Relaxed structures from a DFT study of MeSO3H adsorbed on amorphous SiO2 with 4.1 F per nm²

They can include metastable forms and reference structures, such as a clean host or a free molecule. Learned potentials proposed many of the starting structures, and made any amorphous part.

A slab (CF6H10O57SSi29), relaxed in r2SCAN+rVV10 with the first 34 atoms held:
104
Lattice="12.0481 0 0 -0.1842 12.0409 0 0 0 31" pbc="T T F"
H 6.495 8.504 5
H 1.397 2.37 5.221
H 5.891 4.253 5.189
H 11.44 11.547 5.236
O 0.269 11.591 5.618
O 0.771 2.226 5.933
O 8.161 3.645 6.092
H 10.633 4.226 6.212
Si 6.606 3.958 6.436
Si 6.571 8.685 6.449
Si 0.771 0.764 6.654
O 7.192 10.182 6.744
H 2.94 4.14 6.884
Si 9.444 3.98 7.027
O 5.941 2.668 7.147
O 7.549 7.546 7.092
O 5.076 8.57 7.086
O 2.237 0.405 7.21
O 6.488 5.182 7.481
O 9.145 0.083 7.704
O 11.695 0.874 7.784
O 9.067 5.368 7.81
O 3.884 10.753 7.875
O 9.703 2.679 7.951
Si 7.654 6.183 7.968
Si 7.948 10.878 8
Si 3.326 0.06 8.346
Si 10.2 1.178 8.301
Si 4.285 9.267 8.312
O 8.806 9.659 8.647
O 2.967 8.441 8.835
O 6.863 11.426 9.101
O 5.329 9.28 9.562
O 2.308 11.819 9.685
Si 3.005 4.286 8.329
O 2.965 5.879 8.492
O 4.469 1.166 8.659
Si 5.358 2.519 8.662
O 4.384 3.755 8.983
O 1.804 3.537 9.12
O 7.308 6.454 9.519
Si 2.831 7.029 9.585
O 6.542 2.624 9.775
O 10.354 1.101 9.902
Si 9.181 9.48 10.223
O 1.389 6.83 10.313
O 10.661 10.015 10.514
O 11.746 3.285 10.558
O 4.118 7.038 10.588
O 9.054 3.19 10.741
Si 1.318 3.299 10.651
O 9.006 7.963 10.734
Si 7.103 11.502 10.709
Si 10.464 2.375 10.909
Si 4.975 8.394 10.919
Si 7.619 2.453 10.971
Si 7.665 7.08 10.956
Si 2.002 0.282 11.137
O 7.96 0.875 11.052
O 8.145 10.351 11.098
O 1.958 1.911 11.215
O 0.32 11.801 11.36
O 6.409 7.952 11.518
O 1.755 4.584 11.568
O 5.85 11.363 11.731
Si 1.199 6.099 11.758
Si 11.399 10.611 11.82
O 4.01 9.246 11.894
O 7.99 5.929 12.034
O 2.744 11.598 12.255
O 10.714 1.841 12.402
O 11.76 6.055 12.414
O 0.209 9.354 12.38
O 7.119 2.831 12.464
O 1.957 7.2 12.728
O 10.347 11.271 12.88
Si 3.366 10.28 12.965
H 3.567 6.585 13.382
Si 1.135 8.483 13.378
Si 5.899 11.398 13.374
Si 10.249 0.729 13.464
Si 8.559 5.697 13.509
F 9.196 4.257 13.592
O 4.356 6.064 13.644
O 4.444 3.617 13.654
Si 7.356 1.948 13.81
O 6.183 0.852 13.933
O 8.729 1.085 13.859
Si 11.317 6.469 13.938
O 9.725 6.741 13.905
O 2.285 9.489 13.892
F 7.123 10.536 13.858
O 4.549 10.751 13.946
S 3.84 4.721 14.333
O 2.409 4.81 14.438
O 0.104 7.78 14.419
F 7.404 5.803 14.559
F 11.127 0.868 14.759
F 11.594 5.297 14.938
F 7.278 2.901 15.052
H 5.635 4.909 15.828
C 4.555 4.854 15.937
H 4.155 5.737 16.428
H 4.27 3.951 16.474

A slab (CF6H10O57SSi29), relaxed in r2SCAN+rVV10 with the first 34 atoms held:
104
Lattice="12.0481 0 0 -0.1842 12.0409 0 0 0 31" pbc="T T F"
H 6.495 8.504 5
H 1.397 2.37 5.221
H 5.891 4.253 5.189
H 11.44 11.547 5.236
O 0.269 11.591 5.618
O 0.771 2.226 5.933
O 8.161 3.645 6.092
H 10.633 4.226 6.212
Si 6.606 3.958 6.436
Si 6.571 8.685 6.449
Si 0.771 0.764 6.654
O 7.192 10.182 6.744
H 2.94 4.14 6.884
Si 9.444 3.98 7.027
O 5.941 2.668 7.147
O 7.549 7.546 7.092
O 5.076 8.57 7.086
O 2.237 0.405 7.21
O 6.488 5.182 7.481
O 9.145 0.083 7.704
O 11.695 0.874 7.784
O 9.067 5.368 7.81
O 3.884 10.753 7.875
O 9.703 2.679 7.951
Si 7.654 6.183 7.968
Si 7.948 10.878 8
Si 3.326 0.06 8.346
Si 10.2 1.178 8.301
Si 4.285 9.267 8.312
O 8.806 9.659 8.647
O 2.967 8.441 8.835
O 6.863 11.426 9.101
O 5.329 9.28 9.562
O 2.308 11.819 9.685
Si 3.006 4.306 8.327
O 3.028 5.902 8.464
O 4.476 1.158 8.654
Si 5.352 2.515 8.66
O 4.367 3.74 8.986
O 1.773 3.641 9.137
O 7.309 6.456 9.52
Si 2.849 7.026 9.577
O 6.532 2.623 9.78
O 10.348 1.109 9.903
Si 9.181 9.481 10.223
O 1.4 6.808 10.279
O 10.657 10.026 10.502
O 11.718 3.309 10.557
O 4.12 7.043 10.598
Si 1.29 3.331 10.658
O 9.006 7.965 10.74
Si 7.107 11.5 10.706
O 9.036 3.192 10.754
Si 10.452 2.381 10.912
Si 4.97 8.401 10.923
O 7.963 0.872 11.049
Si 7.607 2.445 10.972
Si 7.664 7.082 10.957
Si 1.994 0.303 11.126
O 1.937 1.924 11.13
O 8.141 10.347 11.1
O 0.311 11.82 11.345
O 6.405 7.951 11.524
O 1.701 4.591 11.631
Si 1.165 6.124 11.735
O 5.857 11.373 11.738
Si 11.409 10.619 11.803
O 4.01 9.274 11.884
O 7.99 5.928 12.035
O 11.693 6.124 12.335
O 0.229 9.361 12.336
O 2.733 11.621 12.253
O 10.704 1.844 12.404
O 7.1 2.795 12.476
O 1.915 7.18 12.736
O 10.362 11.265 12.879
O 4.056 2.732 13.022
Si 3.344 10.294 12.956
Si 1.127 8.485 13.357
Si 5.901 11.364 13.373
Si 10.273 0.721 13.465
Si 8.531 5.669 13.517
F 9.159 4.225 13.596
Si 7.381 1.919 13.813
O 8.738 1.051 13.857
Si 11.298 6.493 13.882
O 2.27 9.495 13.879
F 7.112 10.489 13.856
O 4.532 10.764 13.942
O 6.201 0.812 13.987
O 1.791 2.379 13.999
O 9.7 6.694 13.952
S 3.178 2.686 14.159
H 2.928 4.983 14.415
O 0.053 7.816 14.386
F 7.35 5.769 14.538
F 11.122 0.862 14.774
F 11.72 5.298 14.814
H 4.646 1.344 14.864
F 7.253 2.868 15.054
C 3.323 4.197 15.057
O 3.768 1.63 15.189
H 4.374 4.377 15.275
H 2.733 4.116 15.967

A slab (CF6H10O57SSi29), relaxed in r2SCAN+rVV10 with the first 34 atoms held:
104
Lattice="12.0481 0 0 -0.1842 12.0409 0 0 0 31" pbc="T T F"
H 6.495 8.504 5
H 1.397 2.37 5.221
H 5.891 4.253 5.189
H 11.44 11.547 5.236
O 0.269 11.591 5.618
O 0.771 2.226 5.933
O 8.161 3.645 6.092
H 10.633 4.226 6.212
Si 6.606 3.958 6.436
Si 6.571 8.685 6.449
Si 0.771 0.764 6.654
O 7.192 10.182 6.744
H 2.94 4.14 6.884
Si 9.444 3.98 7.027
O 5.941 2.668 7.147
O 7.549 7.546 7.092
O 5.076 8.57 7.086
O 2.237 0.405 7.21
O 6.488 5.182 7.481
O 9.145 0.083 7.704
O 11.695 0.874 7.784
O 9.067 5.368 7.81
O 3.884 10.753 7.875
O 9.703 2.679 7.951
Si 7.654 6.183 7.968
Si 7.948 10.878 8
Si 3.326 0.06 8.346
Si 10.2 1.178 8.301
Si 4.285 9.267 8.312
O 8.806 9.659 8.647
O 2.967 8.441 8.835
O 6.863 11.426 9.101
O 5.329 9.28 9.562
O 2.308 11.819 9.685
Si 3.022 4.3 8.327
O 3.019 5.894 8.465
O 4.469 1.164 8.66
Si 5.358 2.515 8.658
O 4.391 3.752 8.986
O 1.816 3.577 9.135
O 7.313 6.453 9.521
Si 2.844 7.021 9.578
O 6.548 2.612 9.765
O 10.355 1.105 9.903
Si 9.178 9.484 10.226
O 1.402 6.768 10.281
O 11.75 3.291 10.54
O 10.649 10.038 10.52
O 4.122 7.043 10.59
O 9.056 3.199 10.719
Si 1.322 3.32 10.657
O 9.007 7.967 10.736
Si 7.104 11.506 10.707
Si 10.467 2.389 10.895
Si 4.972 8.397 10.923
Si 7.628 2.454 10.953
Si 7.667 7.081 10.958
Si 1.996 0.289 11.132
O 7.969 0.876 11.06
O 8.134 10.348 11.101
O 1.956 1.92 11.217
O 0.312 11.819 11.366
O 6.408 7.95 11.521
O 1.741 4.571 11.619
O 5.844 11.383 11.724
Si 1.214 6.11 11.766
Si 11.385 10.632 11.83
O 4.019 9.275 11.887
O 8.003 5.933 12.037
O 2.742 11.622 12.258
O 10.704 1.877 12.399
O 7.132 2.842 12.446
O 11.76 6.051 12.405
O 0.175 9.383 12.412
O 1.932 7.253 12.68
O 10.327 11.309 12.88
Si 3.356 10.288 12.962
O 4.472 3.814 13.239
Si 1.129 8.491 13.375
Si 5.888 11.412 13.363
Si 10.251 0.765 13.465
Si 8.559 5.687 13.515
F 9.179 4.237 13.598
Si 7.357 1.963 13.787
O 6.176 0.875 13.917
O 8.737 1.13 13.897
Si 11.332 6.461 13.932
O 9.732 6.711 13.93
O 2.265 9.52 13.887
F 7.117 10.565 13.856
O 4.535 10.784 13.943
H 2.129 2.288 13.992
S 3.651 3.992 14.403
O 0.102 7.778 14.419
O 2.677 5.036 14.462
F 7.387 5.78 14.549
F 11.154 0.914 14.743
H 3.6 1.671 14.807
C 2.854 2.463 14.786
F 11.639 5.274 14.91
F 7.191 2.934 15.022
H 5.514 3.952 15.416
H 2.347 2.565 15.743
O 4.606 4.202 15.659
